Relaxed structures: Fm-3m KH(110) on R-3m RbDyO2(10-14)

6 cells of KH(110) on 5 of RbDyO2(10-14), with [1-10] along [20-2-1]; the film is strained by +2.7% and −4.3% in the plane and +1.4% along its normal. The learned potential PET-MAD placed the film on the substrate, for up to three pairs of terminations. DFT then relaxed up to 6 Å on each side of the interface, with the rest of the substrate held and the rest of the film rigid, and the same atoms of each slab alone.

The interface (40 Dy, 60 H, 60 K, 80 O and 40 Rb atoms), relaxed in r2SCAN+rVV10:
280
Lattice="0 7.6131 0 -17.3322 0 0 0 0 53.76" pbc="T T F"
Rb -15.591 4.134 7.294
Rb -12.124 4.134 7.294
Rb -8.658 4.134 7.294
Rb -5.191 4.134 7.294
Rb -1.725 4.134 7.294
O -13.87 6.509 7.582
O -10.403 6.509 7.582
O -6.937 6.509 7.582
O -3.471 6.509 7.582
O -0.004 6.509 7.582
Dy -15.601 0.283 7.843
Dy -12.135 0.283 7.843
Dy -8.668 0.283 7.843
Dy -5.202 0.283 7.843
Dy -1.736 0.283 7.843
O -13.868 1.851 7.95
O -10.402 1.851 7.95
O -6.935 1.851 7.95
O -3.469 1.851 7.95
O -0.003 1.851 7.95
O -15.601 0.466 10.019
O -12.134 0.466 10.019
O -8.668 0.466 10.019
O -5.201 0.466 10.019
O -1.735 0.466 10.019
Dy -13.867 2.004 10.226
Dy -10.401 2.004 10.226
Dy -6.934 2.004 10.226
Dy -3.468 2.004 10.226
Dy -0.001 2.004 10.226
Rb -17.329 5.701 10.231
Rb -13.863 5.701 10.231
Rb -10.396 5.701 10.231
Rb -6.93 5.701 10.231
Rb -3.463 5.701 10.231
O -15.6 3.46 10.511
O -12.134 3.46 10.511
O -8.668 3.46 10.511
O -5.201 3.46 10.511
O -1.735 3.46 10.511
O -13.866 2.028 12.564
O -10.399 2.028 12.564
O -6.933 2.028 12.564
O -3.466 2.028 12.564
O 0 2.028 12.564
Dy -15.599 3.528 12.814
Dy -12.133 3.528 12.814
Dy -8.666 3.528 12.814
Dy -5.2 3.528 12.814
Dy -1.733 3.528 12.814
Rb -15.599 7.334 12.814
Rb -12.133 7.334 12.814
Rb -8.666 7.334 12.814
Rb -5.2 7.334 12.814
Rb -1.733 7.334 12.814
O -13.866 5.027 13.063
O -10.399 5.027 13.063
O -6.933 5.027 13.063
O -3.466 5.027 13.063
O 0 5.027 13.063
O -15.599 3.607 15.118
O -12.133 3.607 15.118
O -8.666 3.607 15.118
O -5.2 3.607 15.118
O -1.733 3.607 15.118
Rb -13.866 1.3 15.367
Rb -10.399 1.3 15.367
Rb -6.933 1.3 15.367
Rb -3.466 1.3 15.367
Rb 0 1.3 15.367
Dy -13.866 5.106 15.367
Dy -10.399 5.106 15.367
Dy -6.933 5.106 15.367
Dy -3.466 5.106 15.367
Dy 0 5.106 15.367
O -15.599 6.606 15.617
O -12.133 6.606 15.617
O -8.666 6.606 15.617
O -5.2 6.606 15.617
O -1.733 6.606 15.617
O -13.866 5.185 17.671
O -10.399 5.185 17.671
O -6.933 5.185 17.671
O -3.466 5.185 17.671
O 0 5.185 17.671
Rb -15.599 2.878 17.921
Rb -12.133 2.878 17.921
Rb -8.666 2.878 17.921
Rb -5.2 2.878 17.921
Rb -1.733 2.878 17.921
Dy -15.599 6.685 17.921
Dy -12.133 6.685 17.921
Dy -8.666 6.685 17.921
Dy -5.2 6.685 17.921
Dy -1.733 6.685 17.921
O -13.866 0.571 18.171
O -10.399 0.571 18.171
O -6.933 0.571 18.171
O -3.466 0.571 18.171
O 0 0.571 18.171
O -15.599 6.763 20.225
O -12.133 6.763 20.225
O -8.666 6.763 20.225
O -5.2 6.763 20.225
O -1.733 6.763 20.225
Dy -13.866 0.65 20.475
Dy -10.399 0.65 20.475
Dy -6.933 0.65 20.475
Dy -3.466 0.65 20.475
Dy 0 0.65 20.475
Rb -13.866 4.456 20.475
Rb -10.399 4.456 20.475
Rb -6.933 4.456 20.475
Rb -3.466 4.456 20.475
Rb 0 4.456 20.475
O -15.599 2.149 20.724
O -12.133 2.149 20.724
O -8.666 2.149 20.724
O -5.2 2.149 20.724
O -1.733 2.149 20.724
O -13.873 0.73 22.785
O -10.409 0.727 22.787
O -6.924 0.727 22.786
O -3.456 0.73 22.782
O 0 0.724 22.787
Dy -15.603 2.189 23.039
Dy -12.094 2.207 23.011
Dy -5.237 2.203 23.012
Dy -1.727 2.19 23.039
Rb -15.598 6.07 23.042
Rb -12.081 6.072 22.964
Rb -5.254 6.076 22.99
Rb -1.73 6.067 23.044
Dy -8.667 2.206 23.088
Rb -8.661 6.088 23.121
O -13.898 3.744 23.203
O -3.434 3.745 23.211
O -10.381 3.715 23.275
O -6.949 3.708 23.281
O 0.002 3.705 23.343
O -12.169 2.375 25.248
O -5.157 2.36 25.246
Dy -13.825 3.896 25.336
Dy -3.505 3.884 25.345
O -15.553 2.311 25.381
O -8.679 2.312 25.391
O -1.767 2.308 25.383
Dy -10.436 3.903 25.538
Dy -6.902 3.881 25.544
Dy -17.328 3.836 25.577
O -12.161 5.318 25.576
O -5.174 5.297 25.621
Rb -17.322 0.011 25.677
Rb -13.751 0.07 25.689
Rb -3.56 0.057 25.678
O -1.748 5.242 25.828
O -15.58 5.251 25.82
O -8.658 5.296 25.816
Rb -10.505 0.093 25.885
Rb -6.803 0.12 25.965
H -6.815 3.509 27.841
H -10.58 3.713 27.872
H -17.307 3.631 28.063
K -15.072 1.755 28.236
K -2.132 1.787 28.193
K -8.794 1.888 28.254
H -4.63 0.656 28.371
H -12.41 0.786 28.381
K -8.618 5.253 28.44
K -15.257 5.574 28.364
K -2.134 5.636 28.367
H -17.292 0.074 28.459
K -5.593 2.936 30.036
K -11.693 3.014 30.104
H -8.588 7.282 30.157
H -14.579 3.411 30.319
H -2.726 3.419 30.298
K -11.751 6.942 30.369
K -5.489 6.948 30.395
H -8.677 3.302 30.514
H -14.623 7.051 30.606
K -17.319 3.233 30.671
H -2.615 7.024 30.684
K -17.295 7.079 30.911
K -8.629 1.369 32.348
H -5.714 5.081 32.347
H -11.571 1.279 32.365
H -5.694 1.282 32.361
K -14.354 1.383 32.426
K -2.913 1.383 32.427
H -11.566 5.089 32.351
K -8.629 5.155 32.369
H -17.289 5.077 32.544
K -14.37 5.124 32.473
K -2.904 5.107 32.484
H -17.294 1.412 32.559
K -17.299 3.235 34.443
H -14.41 3.235 34.443
K -11.522 3.235 34.443
H -8.633 3.235 34.443
K -5.744 3.235 34.443
H -2.856 3.235 34.443
K -17.299 7.041 34.443
H -14.41 7.041 34.443
K -11.522 7.041 34.443
H -8.633 7.041 34.443
K -5.744 7.041 34.443
H -2.856 7.041 34.443
H -17.299 1.331 36.46
K -14.41 1.331 36.46
H -11.522 1.331 36.46
K -8.633 1.331 36.46
H -5.744 1.331 36.46
K -2.856 1.331 36.46
H -17.299 5.138 36.46
K -14.41 5.138 36.46
H -11.522 5.138 36.46
K -8.633 5.138 36.46
H -5.744 5.138 36.46
K -2.856 5.138 36.46
K -17.299 3.235 38.477
H -14.41 3.235 38.477
K -11.522 3.235 38.477
H -8.633 3.235 38.477
K -5.744 3.235 38.477
H -2.856 3.235 38.477
K -17.299 7.041 38.477
H -14.41 7.041 38.477
K -11.522 7.041 38.477
H -8.633 7.041 38.477
K -5.744 7.041 38.477
H -2.856 7.041 38.477
H -17.299 1.331 40.493
K -14.41 1.331 40.493
H -11.522 1.331 40.493
K -8.633 1.331 40.493
H -5.744 1.331 40.493
K -2.856 1.331 40.493
H -17.299 5.138 40.493
K -14.41 5.138 40.493
H -11.522 5.138 40.493
K -8.633 5.138 40.493
H -5.744 5.138 40.493
K -2.856 5.138 40.493
K -17.308 3.234 42.5
H -14.413 3.237 42.452
K -11.531 3.234 42.5
H -8.636 3.237 42.452
K -5.754 3.234 42.5
H -2.858 3.237 42.452
K -17.308 7.041 42.5
H -14.413 7.044 42.452
K -11.531 7.041 42.5
H -8.636 7.044 42.452
K -5.754 7.041 42.5
H -2.858 7.044 42.452
K -14.405 1.338 44.506
K -8.628 1.338 44.506
K -2.85 1.338 44.506
K -14.405 5.145 44.506
K -8.628 5.145 44.506
K -2.85 5.145 44.506
H -17.304 1.332 44.576
H -11.527 1.332 44.576
H -5.749 1.332 44.576
H -17.304 5.138 44.576
H -11.527 5.138 44.576
H -5.749 5.138 44.576
H -14.411 3.247 46.371
H -8.633 3.247 46.371
H -2.856 3.247 46.371
H -14.411 7.054 46.371
H -8.633 7.054 46.371
H -2.856 7.054 46.371
K -17.297 3.232 46.471
K -11.52 3.232 46.471
K -5.742 3.232 46.471
K -17.297 7.039 46.471
K -11.52 7.039 46.471
K -5.742 7.039 46.471

The strained slab of Fm-3m KH(110) alone (60 H and 60 K atoms), relaxed in r2SCAN+rVV10:
120
Lattice="0 7.6131 0 -17.3322 0 0 0 0 32" pbc="T T F"
K -14.389 1.341 7.008
K -8.607 1.345 7.015
K -2.834 1.344 7.012
K -14.413 5.154 7.012
K -8.634 5.152 7.014
K -2.858 5.156 7.014
H -5.723 1.349 7.095
H -17.275 1.362 7.097
H -11.498 1.357 7.097
H -5.754 5.15 7.106
H -17.311 5.17 7.103
H -11.536 5.161 7.1
H -14.406 3.248 8.906
H -2.852 3.249 8.909
H -8.625 3.251 8.908
H -14.407 7.056 8.905
H -8.631 7.055 8.908
H -2.851 7.06 8.903
K -5.734 3.246 8.959
K -17.285 3.257 8.957
K -11.517 3.252 8.957
K -17.293 7.068 8.962
K -11.507 7.061 8.954
K -5.738 7.056 8.956
H -17.293 1.345 11.005
K -14.4 1.344 10.972
H -11.518 1.346 11.005
H -5.741 1.343 11.005
K -2.851 1.346 10.971
K -8.63 1.352 10.975
K -8.618 5.145 10.974
H -5.735 5.149 11.007
K -2.842 5.144 10.966
H -17.292 5.151 11.008
K -14.402 5.155 10.972
H -11.513 5.15 11.005
K -17.289 3.246 12.965
H -14.4 3.246 12.965
K -11.511 3.246 12.965
H -8.623 3.246 12.965
K -5.734 3.246 12.965
H -2.845 3.246 12.965
K -17.289 7.052 12.965
H -14.4 7.052 12.965
K -11.511 7.052 12.965
H -8.623 7.052 12.965
K -5.734 7.052 12.965
H -2.845 7.052 12.965
H -17.289 1.342 14.982
K -14.4 1.342 14.982
H -11.511 1.342 14.982
K -8.623 1.342 14.982
H -5.734 1.342 14.982
K -2.845 1.342 14.982
H -17.289 5.149 14.982
K -14.4 5.149 14.982
H -11.511 5.149 14.982
K -8.623 5.149 14.982
H -5.734 5.149 14.982
K -2.845 5.149 14.982
K -17.289 3.246 16.998
H -14.4 3.246 16.998
K -11.511 3.246 16.998
H -8.623 3.246 16.998
K -5.734 3.246 16.998
H -2.845 3.246 16.998
K -17.289 7.052 16.998
H -14.4 7.052 16.998
K -11.511 7.052 16.998
H -8.623 7.052 16.998
K -5.734 7.052 16.998
H -2.845 7.052 16.998
H -17.289 1.342 19.015
K -14.4 1.342 19.015
H -11.511 1.342 19.015
K -8.623 1.342 19.015
H -5.734 1.342 19.015
K -2.845 1.342 19.015
H -17.289 5.149 19.015
K -14.4 5.149 19.015
H -11.511 5.149 19.015
K -8.623 5.149 19.015
H -5.734 5.149 19.015
K -2.845 5.149 19.015
K -17.298 3.246 21.021
H -14.403 3.249 20.974
K -11.521 3.246 21.021
H -8.626 3.249 20.974
K -5.744 3.246 21.021
H -2.848 3.249 20.974
K -17.298 7.052 21.021
H -14.403 7.055 20.974
K -11.521 7.052 21.021
H -8.626 7.055 20.974
K -5.744 7.052 21.021
H -2.848 7.055 20.974
K -14.395 1.349 23.027
K -8.618 1.349 23.027
K -2.84 1.349 23.027
K -14.395 5.156 23.027
K -8.618 5.156 23.027
K -2.84 5.156 23.027
H -17.294 1.343 23.097
H -11.516 1.343 23.097
H -5.739 1.343 23.097
H -17.294 5.15 23.097
H -11.516 5.15 23.097
H -5.739 5.15 23.097
H -14.401 3.258 24.893
H -8.623 3.258 24.893
H -2.846 3.258 24.893
H -14.401 7.065 24.893
H -8.623 7.065 24.893
H -2.846 7.065 24.893
K -17.287 3.243 24.992
K -11.509 3.243 24.992
K -5.732 3.243 24.992
K -17.287 7.05 24.992
K -11.509 7.05 24.992
K -5.732 7.05 24.992
